Relaxed structures: amorphous Sb46Ge6Se48

A learned potential made each cell by melting and quenching, and DFT then relaxed it at 0 K.

A cell of the glass, with its volume free (6 Ge, 46 Sb and 48 Se atoms), relaxed in r2SCAN+rVV10:
100
Lattice="14.4405 0 0 0 14.4405 0 0 0 14.4405" pbc="T T T"
Se 8.433 1.527 0.041
Sb 1.451 2.926 0.402
Sb 5.966 13.827 0.399
Sb 9.779 3.744 0.498
Sb 5.552 3.321 0.739
Sb 12.201 2.245 0.797
Sb 12.496 8.022 0.785
Se 4.375 11.772 1.133
Se 4.1 1.099 1.217
Ge 3.305 4.637 1.368
Se 6.871 6.166 1.388
Se 12.71 13.233 1.567
Sb 1.829 8.941 1.689
Sb 9.865 13.342 1.753
Se 0.547 6.757 2.247
Se 7.221 9.918 2.656
Se 7.132 13.833 2.735
Se 0.603 2.316 2.836
Sb 8.424 4.725 2.928
Se 10.043 7.828 2.946
Se 6.621 2.897 3.104
Sb 5.188 7.344 3.142
Se 0.511 10.72 3.117
Sb 12.422 9.69 3.166
Se 12.181 4.861 3.36
Se 10.382 0.895 3.458
Sb 5.595 11.747 3.577
Sb 3.757 4.944 3.975
Se 2.327 13.639 3.969
Sb 12.456 13.818 4.084
Sb 3.431 1.599 4.296
Sb 10.255 11.877 4.269
Sb 1.335 6.37 4.716
Sb 8.735 9.348 4.678
Sb 14.176 3.895 4.838
Se 3.854 9.546 4.937
Sb 10.946 6.249 5.216
Se 6.621 7.077 5.377
Sb 13.065 8.176 5.552
Se 5.488 0.607 5.724
Sb 8.63 13.618 5.931
Se 8.842 3.162 5.976
Sb 1.14 10.399 6.007
Se 7.122 11.466 6.319
Sb 11.322 2.558 6.426
Sb 2.525 12.95 6.45
Sb 0.291 0.423 6.51
Se 2.11 2.369 6.574
Ge 4.92 8.274 6.589
Se 13.497 11.922 6.584
Sb 11.573 10.207 7.112
Se 12.299 4.791 7.287
Se 3.335 6.634 7.432
Se 5.49 4.057 7.484
Ge 7.622 3.344 8.004
Sb 4.84 1.337 8.111
Sb 10.388 13.038 8.187
Se 9.224 8.39 8.272
Ge 7.732 10.283 8.372
Se 5.562 9.241 8.665
Se 1.874 10.089 8.726
Se 7.396 1.189 8.943
Se 13.776 0.802 8.968
Sb 11.19 1.284 9.025
Se 4.962 12.993 8.953
Ge 2.231 7.814 9.177
Se 8.722 4.991 9.382
Se 0.254 6.57 9.658
Sb 12.835 9.394 9.673
Sb 0.764 3.935 9.967
Sb 6.094 6.112 10.06
Sb 2.253 13.747 10.07
Sb 8.73 11.92 10.278
Sb 10.18 8.997 10.793
Se 13.449 11.669 10.815
Se 3.617 7.72 11.15
Sb 6.226 13.225 11.197
Se 11.097 6.627 11.436
Se 13.11 3.868 11.56
Sb 1.689 11.288 11.573
Se 5.941 4.042 11.662
Ge 8.332 4.077 11.667
Se 4.863 11.031 11.715
Se 3.573 0.657 11.836
Se 2.589 4.046 11.795
Se 7.235 7.787 11.805
Sb 9.092 1.459 11.961
Sb 0.984 0.534 12.425
Sb 11.953 1.128 12.47
Sb 1.846 6.423 12.639
Se 10.709 13.237 12.912
Sb 9.052 6.288 13.053
Sb 12.669 11.609 13.561
Se 7.858 11.635 13.768
Se 1.226 12.772 13.754
Se 10.895 9.687 13.917
Sb 5.917 10.063 13.912
Se 0.24 9.079 14.05
Sb 13.59 4.578 14.064
Se 3.763 6.594 14.413

A cell of the glass, with its volume free (6 Ge, 46 Sb and 48 Se atoms), relaxed in r2SCAN+rVV10:
100
Lattice="14.715 0 0 0 14.715 0 0 0 14.715" pbc="T T T"
Sb 6.094 3.26 0.012
Se 14.484 1.451 0.173
Se 10.923 2.741 0.518
Se 12.95 7.868 0.754
Se 8.003 12.539 0.842
Ge 8.918 1.526 1.059
Se 3.502 0.928 1.268
Sb 3.674 8.797 1.304
Sb 0.893 13.948 1.4
Se 13.188 12.907 1.505
Se 2.148 5.039 1.769
Sb 4.553 6.051 1.762
Se 9.7 6.312 2.203
Sb 6.176 11.217 2.192
Se 7.538 3.125 2.258
Ge 10.864 4.255 2.344
Se 13.169 4.779 2.53
Sb 9.328 14.034 2.526
Se 7.426 9.032 2.867
Se 11.203 10.047 3.004
Se 2.159 11.793 3.135
Sb 11.986 7.447 3.15
Sb 14.477 10.52 3.21
Sb 6.688 0.08 3.417
Sb 2.482 2.064 3.401
Se 0.334 0.618 3.582
Se 0.457 7.987 3.741
Se 10.381 3.018 4.332
Se 4.482 6.589 4.327
Se 6.55 12.401 4.508
Sb 9.122 10.098 4.563
Sb 12.993 3.066 4.664
Se 3.818 0.275 4.804
Sb 6.704 5.386 4.922
Sb 2.041 13.193 5.366
Sb 13.061 11.33 5.79
Sb 7.465 1.199 5.965
Se 1.969 9.994 6.244
Sb 0.559 7.814 6.334
Sb 9.833 7.883 6.325
Sb 5.13 3.493 6.42
Se 13.082 5.021 6.392
Sb 5.878 8.923 6.483
Sb 1.583 2.711 6.617
Se 9.314 14.189 6.585
Se 12.844 0.945 6.671
Se 12.958 8.945 6.736
Sb 4.468 12.116 6.77
Se 2.976 4.863 7.078
Sb 7.444 6.726 7.344
Ge 10.811 0.971 7.795
Sb 5.552 14.604 7.755
Se 14.334 12.383 7.874
Se 3.977 8.219 8.086
Se 9.707 9.852 8.109
Se 9.67 3.018 8.199
Sb 13.986 3.368 8.227
Ge 1.32 10.798 8.418
Sb 2.879 0.978 8.549
Sb 7.2 10.546 8.524
Se 6.143 3.511 8.802
Se 3.279 11.919 9.203
Se 0.365 5.57 9.507
Sb 7.777 13.68 9.509
Sb 3.73 3.397 9.923
Sb 11.785 6.069 9.851
Sb 5.213 6.926 9.945
Se 0.751 9.123 9.89
Se 11.021 0.241 10.055
Sb 8.846 1.734 10.348
Se 9.228 5.911 10.616
Se 0.889 2.128 11.044
Sb 6.615 9.213 11.027
Sb 4.231 14.369 11.064
Se 12.233 3.859 11.21
Sb 9.891 9.061 11.349
Se 10.39 11.633 11.329
Ge 14.604 4.245 11.391
Sb 2.744 7.642 11.388
Se 6.436 13.148 11.674
Sb 12.614 8.053 11.783
Se 4.819 2.073 11.969
Sb 14.626 13.065 11.964
Sb 4.085 10.135 12.14
Sb 13.193 0.772 12.644
Sb 9.4 4.218 12.579
Se 3.779 5.658 13.155
Sb 2.443 13.645 13.251
Se 7.237 5.272 13.491
Se 14.454 5.165 13.562
Se 10.939 14.472 13.551
Sb 2.204 1.845 13.738
Se 7.565 1.272 13.829
Sb 10.856 11.861 13.848
Sb 11.132 6.846 13.932
Se 9.381 8.744 13.915
Sb 13.736 11.363 14.136
Se 5.48 9.161 14.161
Ge 1.825 6.02 14.352
Se 1.543 8.412 14.639

A cell of the glass, with its volume free (6 Ge, 46 Sb and 48 Se atoms), relaxed in r2SCAN+rVV10:
100
Lattice="14.615 0 0 0 14.615 0 0 0 14.615" pbc="T T T"
Se 12.627 6.18 0.276
Sb 7.047 6.673 0.362
Se 6.966 14.553 0.491
Sb 10.435 1.382 0.629
Sb 4.274 2.561 0.608
Se 4.663 11.278 0.785
Sb 9.304 5.017 0.987
Sb 1.466 14.23 1.163
Ge 8.081 12.643 1.492
Sb 1.585 2.452 1.648
Se 12.35 2.816 1.71
Se 1.167 10.34 1.842
Se 4.66 5.048 1.917
Sb 11.886 8.157 1.854
Sb 1.623 7.732 2.005
Sb 8.399 2.674 2.335
Sb 6.666 10.594 2.416
Sb 12.263 13.493 2.945
Se 4.099 13.966 2.891
Se 9.153 13.967 3.157
Sb 5.089 1.684 3.322
Sb 2.648 5.103 3.546
Se 0.103 14.205 3.627
Sb 10.615 6.276 3.758
Se 7.998 7.025 3.801
Sb 14.057 8.031 3.806
Sb 3.702 8.548 3.919
Se 9.572 10.39 3.944
Sb 12.73 1.523 3.95
Se 13.653 5.429 4.063
Sb 2.511 2.393 4.427
Se 9.987 3.012 4.42
Se 6.3 11.362 4.88
Se 2.224 10.087 5.444
Sb 9.218 12.524 5.405
Se 11.959 12.539 5.376
Sb 4.113 12.882 5.399
Se 3.747 6.457 5.484
Se 11.369 7.71 5.907
Ge 9.509 9.154 6.027
Se 5.716 0.208 6.12
Sb 8.487 1.915 6.247
Sb 7.239 7.745 6.162
Se 6.582 3.737 6.347
Sb 0.245 4.821 6.312
Ge 13.127 14.386 6.923
Se 2.057 14.555 7.082
Se 12.685 3.725 7.235
Sb 3.98 1.67 7.484
Sb 3.618 9.52 7.595
Se 10.241 10.795 7.642
Sb 8.883 5.899 7.714
Se 0.378 7.008 7.68
Sb 14.14 10.206 7.687
Se 4.847 11.745 8.032
Sb 10.06 2.819 8.532
Se 13.984 12.694 8.537
Sb 10.844 0.046 8.57
Sb 6.494 4.73 8.841
Sb 13.938 1.953 8.881
Sb 12.676 6.802 8.945
Sb 7.995 10.909 9.11
Se 1.611 9.907 9.223
Se 1.398 3.54 9.261
Sb 2.732 13.303 9.326
Se 7.775 13.523 9.291
Se 9.479 7.56 9.622
Se 7.567 2.43 9.714
Se 12.794 9.297 9.75
Se 4.505 0.564 9.805
Se 0.877 0.198 10.728
Se 6.153 8.808 10.688
Se 3.259 6.211 10.992
Se 11.447 0.193 11.125
Ge 7.611 6.768 11.1
Sb 12.345 2.84 11.194
Se 13.628 5.693 11.173
Se 9.459 10.716 11.263
Sb 2.122 2.341 11.475
Sb 3.648 8.672 11.573
Sb 8.53 13.804 11.805
Se 6.039 12.589 12.022
Sb 14 12.774 12.21
Sb 7.29 1.847 12.311
Sb 12.807 7.665 12.756
Sb 7.573 10.24 13.004
Se 1.76 11.83 12.956
Sb 14.396 2.809 13.229
Sb 9.713 3.355 13.225
Se 8.802 7.668 13.19
Se 0.729 8.128 13.168
Se 6.056 5.005 13.282
Sb 3.541 5.678 13.617
Se 3.467 0.177 13.749
Se 12.878 11.005 14.016
Se 4.126 8.182 14.109
Sb 13.645 0.204 14.199
Ge 0.482 10.272 14.186
Ge 5.213 13.244 14.162
Se 9.477 11.582 14.541

A cell of the glass, with its volume free (6 Ge, 46 Sb and 48 Se atoms), relaxed in r2SCAN+rVV10:
100
Lattice="14.5717 0 0 0 14.5717 0 0 0 14.5717" pbc="T T T"
Se 0.864 0.022 0.425
Se 14.509 9.931 0.375
Sb 2.458 12.324 0.449
Se 8.389 4.819 0.522
Se 0.803 6.2 0.533
Sb 6.975 10.099 0.718
Se 11.088 1.332 0.915
Se 3.531 3.178 0.9
Se 4.868 6.793 0.931
Sb 3.656 9.076 0.91
Sb 13.364 2.705 1.294
Sb 12.398 5.466 1.429
Se 4.26 13.911 1.399
Sb 6.668 12.83 1.607
Sb 10.975 8.886 1.924
Sb 1.105 8.274 2.126
Ge 9.998 4.622 2.327
Sb 12.608 12.801 2.398
Sb 9.712 12.967 2.457
Sb 1.606 3.68 2.702
Sb 8.73 10.222 3.009
Sb 9.946 2.029 3.153
Se 4.733 10.112 3.191
Se 1.13 11.345 3.303
Se 2.799 5.765 3.628
Se 13.287 5.858 3.837
Sb 1.444 14.407 3.823
Sb 12.709 10.37 3.888
Sb 12.674 2.393 4.132
Se 9.209 5.997 4.141
Se 6.611 1.117 4.6
Se 2.381 2.208 4.625
Sb 5.584 8.167 4.707
Sb 13.216 14.219 4.848
Sb 11.382 7.202 4.99
Sb 6.559 13.099 5.199
Sb 9.567 13.291 5.311
Se 10.597 10.814 5.57
Sb 2.302 11.109 5.583
Se 2.939 13.639 5.816
Se 5.737 4.981 5.916
Sb 3.143 5.412 6.168
Se 3.425 7.996 6.181
Se 0.079 7.545 6.369
Sb 6.592 10.05 6.662
Sb 6.762 1.828 7.074
Se 0.177 11.343 7.067
Se 14.506 3.761 7.199
Se 11.318 5.759 7.242
Sb 12.003 2.828 7.421
Sb 8.556 8.142 7.359
Se 9.294 1.161 7.466
Ge 13.718 5.91 7.704
Sb 11.797 11.647 7.918
Sb 6.17 13.759 8.027
Sb 7 5.754 8.104
Se 13.001 0.514 8.441
Ge 0.144 9.197 8.409
Se 2.529 2.093 8.526
Se 12.162 9.232 8.607
Se 9.246 11.768 8.675
Ge 5.269 9.377 8.908
Sb 3.513 14.361 9.129
Se 3.336 10.773 9.189
Sb 4.712 6.824 9.415
Sb 8.763 0.204 9.913
Se 11.617 3.424 9.939
Se 14.145 6.315 10.047
Sb 9.1 9.445 9.954
Sb 0.377 2.104 10.179
Ge 11.487 0.194 10.329
Sb 5.689 3.129 10.334
Sb 11.574 5.97 10.442
Se 8.27 2.738 10.67
Se 6.651 10.069 10.754
Se 12.057 12.489 10.817
Se 4.996 0.767 11.139
Se 1.168 14.33 11.202
Se 8.516 6.469 11.301
Se 0.296 10.672 11.329
Ge 2.674 10.467 11.482
Sb 6.038 7.141 11.965
Se 12.524 1.227 12.268
Se 3.023 8.343 12.405
Se 1.213 3.32 12.545
Se 11.816 8.897 12.454
Se 5.655 4.489 12.598
Se 3.709 12.256 12.67
Sb 13.701 13.47 12.703
Sb 14.461 8.479 12.776
Se 11.579 5.029 12.877
Se 9.441 14.126 12.969
Sb 2.567 1.324 13.403
Sb 9.21 2.182 13.441
Se 8.761 10.49 13.358
Sb 6.915 13.83 13.503
Sb 9.719 6.703 13.65
Sb 3.159 5.392 13.998
Sb 11.211 10.682 14.242
Se 6.927 1.652 14.545

A cell of the glass, with its volume free (6 Ge, 46 Sb and 48 Se atoms), relaxed in r2SCAN+rVV10:
100
Lattice="14.5733 0 0 0 14.5733 0 0 0 14.5733" pbc="T T T"
Ge 2.562 1.664 0.18
Sb 5.875 4.601 0.175
Sb 3.438 10.124 0.162
Se 6.599 13.812 0.32
Sb 11.478 2.929 0.377
Se 9.186 11.07 0.737
Sb 7.554 8.978 0.811
Se 13.022 7.46 0.855
Se 9.558 1.314 1.027
Ge 10.694 7.08 1.142
Sb 0.794 0.002 1.471
Se 1.274 9.468 1.613
Sb 13.231 9.975 1.602
Sb 3.616 3.549 1.768
Se 10.739 4.878 2.093
Se 12.063 12.97 2.306
Ge 6.027 12.762 2.426
Se 5.532 10.536 2.638
Sb 5.592 1.649 2.735
Se 9.923 8.541 2.853
Se 4.094 14.081 2.935
Sb 7.83 5.1 3.057
Sb 10.66 0.417 3.258
Se 12.728 2.003 3.392
Sb 1.704 6.55 3.516
Se 7.757 13.61 3.876
Se 5.548 5.941 4.2
Se 13.48 9.492 4.373
Sb 13.585 6.887 4.513
Sb 9.053 11.38 4.475
Sb 8.435 2.837 4.826
Se 14.444 13.669 4.828
Sb 2.939 4.299 4.944
Sb 9.372 6.783 4.865
Sb 1.371 10.729 4.948
Sb 11.597 3.566 5.148
Sb 3.146 8.424 5.092
Se 0.906 2.691 5.258
Sb 6.701 8.143 5.338
Sb 5.558 2.156 5.561
Sb 2.038 0.31 5.799
Se 10.746 12.655 5.947
Se 3.681 11.955 6.302
Se 7.559 10.702 6.492
Sb 6.047 14.023 6.625
Se 8.665 4.544 6.785
Se 11.513 1.654 7.071
Sb 5.975 4.929 7.171
Sb 13.646 13.121 7.218
Sb 13.778 4.081 7.341
Sb 14.192 7.003 7.291
Se 10.861 9.108 7.402
Se 0.377 10.788 7.416
Se 3.045 5.111 7.54
Sb 2.397 7.625 7.708
Se 6.477 7.463 7.869
Se 0.919 0.176 8.148
Sb 9.586 11.438 8.156
Se 8.141 14.294 8.366
Se 4.36 0.305 8.512
Se 11.617 5.179 8.576
Sb 3.211 12.517 8.803
Sb 10.211 2.957 8.899
Sb 12.885 9.249 9.122
Se 6.077 3.099 9.163
Ge 9.524 7.627 9.206
Se 0.246 3.361 9.822
Se 5.48 11.628 9.929
Se 11.841 11.675 10.083
Se 8.354 9.633 10.154
Sb 6.513 13.951 10.4
Se 0.492 6.995 10.654
Se 11.463 7.938 11.009
Sb 13.233 4.946 11.078
Se 2.3 0.235 11.24
Se 11.681 2.304 11.168
Ge 6.675 3.89 11.258
Sb 2.823 5.246 11.337
Se 7.331 6.136 11.325
Sb 4.966 7.37 11.72
Sb 10.344 10.295 11.769
Se 8.745 12.989 11.859
Sb 0.482 12.921 12.088
Se 2.687 9.561 12.218
Se 8.056 2.345 12.473
Sb 1.295 2.579 12.538
Sb 10.11 3.89 12.53
Se 4.692 3.565 12.588
Sb 0.543 8.254 12.971
Sb 4.134 0.073 13.165
Se 6.324 10.143 13.253
Se 13.107 11.151 13.534
Sb 13.76 0.511 13.704
Ge 7.689 12.03 13.743
Se 14.267 4.469 13.761
Se 9.261 7.38 13.888
Sb 1.949 5.866 14.054
Sb 2.294 12.768 14.329
Sb 11.605 13.158 14.32
Se 4.957 7.039 14.388

A cell of the glass, with its volume free (6 Ge, 46 Sb and 48 Se atoms), relaxed in r2SCAN+rVV10:
100
Lattice="14.5727 0 0 0 14.5727 0 0 0 14.5727" pbc="T T T"
Se 10.448 6.765 0.039
Sb 10.065 1.584 0.072
Se 9.616 10.576 0.248
Sb 4.349 3.24 0.426
Sb 12.105 9.727 0.48
Se 1.739 14.134 0.949
Se 13.037 1.648 1.044
Sb 2.33 10.846 1.348
Se 14.127 6.572 1.45
Se 9.614 14.071 1.516
Sb 11.861 5.05 1.555
Se 9.393 3.426 1.79
Se 5.592 5.17 1.869
Ge 0.841 4.664 1.998
Sb 12.797 12.129 1.964
Se 2.568 8.27 2.066
Sb 8.937 8.569 2.066
Se 6.163 12.913 2.222
Sb 7.474 0.589 2.511
Se 11.442 8.932 2.99
Sb 4.973 8.664 3.057
Se 0.336 11.136 3.051
Sb 13.659 2.954 3.225
Se 2.569 5.531 3.527
Se 8.759 6.261 3.832
Se 7.79 10.118 4.02
Sb 11.319 6.34 4.116
Se 3.798 10.707 4.214
Sb 0.201 0.51 4.416
Se 3.649 14.316 4.496
Sb 2.802 3.132 4.612
Sb 5.602 12.52 4.703
Sb 0.847 7.268 4.776
Sb 11.906 0.026 4.857
Se 8.416 0.348 4.988
Se 5.324 3.319 5.154
Se 12.229 12.021 5.27
Sb 8.542 2.972 5.439
Se 4.959 7.415 5.392
Se 11.107 3.541 5.469
Sb 7.914 8.138 5.837
Se 14.32 5.209 6.116
Se 10.472 8.91 6.292
Sb 9.518 11.3 6.421
Sb 0 12.25 6.471
Se 14.499 9.648 6.717
Ge 3.251 0.042 6.834
Sb 2.457 8.7 6.869
Sb 5.205 5.17 7.019
Sb 0.784 1.27 7.179
Sb 1.796 4.025 7.195
Se 7.158 10.453 7.448
Sb 5.733 0.932 7.595
Se 2.979 12.335 7.649
Sb 12.062 0.606 7.664
Se 7.58 5.489 7.66
Sb 11.665 3.751 8.17
Sb 8.861 2.592 8.303
Se 10.81 6.309 8.348
Sb 9.41 14.348 8.351
Sb 11.231 11.236 8.861
Se 1.676 7.266 8.959
Sb 13.501 13.022 9.067
Se 6.255 13.447 9.115
Se 4.801 2.756 9.245
Se 5.003 8.62 9.276
Sb 12.912 8.846 9.278
Sb 7.648 8.82 9.48
Sb 3.766 13.059 10.047
Sb 3.81 6.456 10.353
Se 1.195 4.293 10.49
Se 14.163 10.703 10.569
Sb 7.014 2.964 10.665
Ge 10.699 6.197 10.702
Sb 1.579 1.542 10.766
Se 11.551 4.008 11.231
Sb 9.947 14.568 11.153
Se 8.414 6.198 11.388
Sb 4.292 10.593 11.509
Se 11.939 7.98 11.621
Sb 7.619 10.802 11.572
Sb 10.369 11.706 11.551
Sb 7.084 0.255 11.784
Sb 1.666 9.208 11.805
Se 1.133 13.385 11.756
Se 13.989 1.692 12.158
Sb 14.001 4.286 12.364
Se 3.621 1.446 12.549
Se 3.297 7.248 12.712
Se 5.21 4.534 12.891
Ge 8.77 8.732 13.06
Ge 2.76 13.934 13.363
Se 4.509 12.386 13.557
Sb 8.965 4.758 13.752
Se 7.492 1.793 13.965
Se 0.693 10.329 13.958
Se 6.599 8.205 14.299
Ge 6.628 5.83 14.438
Se 1.971 4.242 14.537
Sb 13.931 13.94 14.537
